Relaxed structures from a DFT study of perovskite SrTiO3 with 3 Ba for Sr in 4 formula units; lowest arrangement found, (110) film at +2% biaxial strain

They can include metastable forms, forms that only their symmetry keeps from distorting, and reference structures, such as a clean host or a free molecule. Many lattices were held, and may come from another functional. Learned potentials proposed many of the starting structures, and made any amorphous part.

A crystal, started in the perovskite structure (Ba3SrTi4O12), relaxed in PBEsol while clamped as a (110) film:
{"group": "Pm", "cell": {"a": 5.72, "b": 5.554, "c": 8.09, "beta": 90.0}, "sites": [["Ba", "1a", 0.0052, 0, 0.5085], ["Ba", "1b", 0.5044, 0.5, 0.5083], ["Ba", "1b", 0.5049, 0.5, 0.0078], ["O", "1a", 0.4883, 0, 0.9957], ["O", "1a", 0.4932, 0, 0.4925], ["O", "1b", 0.9922, 0.5, 0.9961], ["O", "1b", 0.9941, 0.5, 0.4925], ["O", "2c", 0.2358, 0.2498, 0.2444], ["O", "2c", 0.236, 0.2507, 0.7532], ["O", "2c", 0.7382, 0.2474, 0.7521], ["O", "2c", 0.7404, 0.2463, 0.2457], ["Sr", "1a", 0.0153, 0, 0.013], ["Ti", "1a", 0.5161, 0, 0.7679], ["Ti", "1a", 0.5172, 0, 0.2622], ["Ti", "1b", 0.0147, 0.5, 0.7685], ["Ti", "1b", 0.0152, 0.5, 0.2623]]}

A crystal, started in the perovskite structure (Ba3SrTi4O12), relaxed in r2SCAN+rVV10 while clamped as a (110) film:
{"group": "Pm", "cell": {"a": 5.738, "b": 5.574, "c": 8.115, "beta": 90.0}, "sites": [["Ba", "1a", 0.0048, 0, 0.508], ["Ba", "1b", 0.504, 0.5, 0.5079], ["Ba", "1b", 0.5042, 0.5, 0.0076], ["O", "1a", 0.4892, 0, 0.9954], ["O", "1a", 0.4939, 0, 0.4919], ["O", "1b", 0.9925, 0.5, 0.9958], ["O", "1b", 0.9945, 0.5, 0.4918], ["O", "2c", 0.2354, 0.2503, 0.2445], ["O", "2c", 0.2356, 0.2512, 0.754], ["O", "2c", 0.7384, 0.2464, 0.7529], ["O", "2c", 0.7403, 0.2454, 0.2456], ["Sr", "1a", 0.0133, 0, 0.0121], ["Ti", "1a", 0.5167, 0, 0.7685], ["Ti", "1a", 0.5178, 0, 0.2621], ["Ti", "1b", 0.0153, 0.5, 0.769], ["Ti", "1b", 0.0159, 0.5, 0.2622]]}

A crystal, started in the perovskite structure (Ba3SrTi4O12), relaxed in LDA while clamped as a (110) film:
{"group": "Pm", "cell": {"a": 5.661, "b": 5.494, "c": 8.006, "beta": 90.0}, "sites": [["Ba", "1a", 0.0034, 0, 0.508], ["Ba", "1b", 0.5027, 0.5, 0.5078], ["Ba", "1b", 0.5032, 0.5, 0.0073], ["O", "1a", 0.4898, 0, 0.9969], ["O", "1a", 0.4942, 0, 0.4941], ["O", "1b", 0.9934, 0.5, 0.9972], ["O", "1b", 0.9948, 0.5, 0.4941], ["O", "2c", 0.2382, 0.2488, 0.2448], ["O", "2c", 0.2386, 0.2498, 0.7534], ["O", "2c", 0.741, 0.248, 0.7525], ["O", "2c", 0.7429, 0.2469, 0.2457], ["Sr", "1a", 0.0117, 0, 0.0122], ["Ti", "1a", 0.5119, 0, 0.7666], ["Ti", "1a", 0.5127, 0, 0.2611], ["Ti", "1b", 0.0108, 0.5, 0.7671], ["Ti", "1b", 0.0112, 0.5, 0.2612]]}
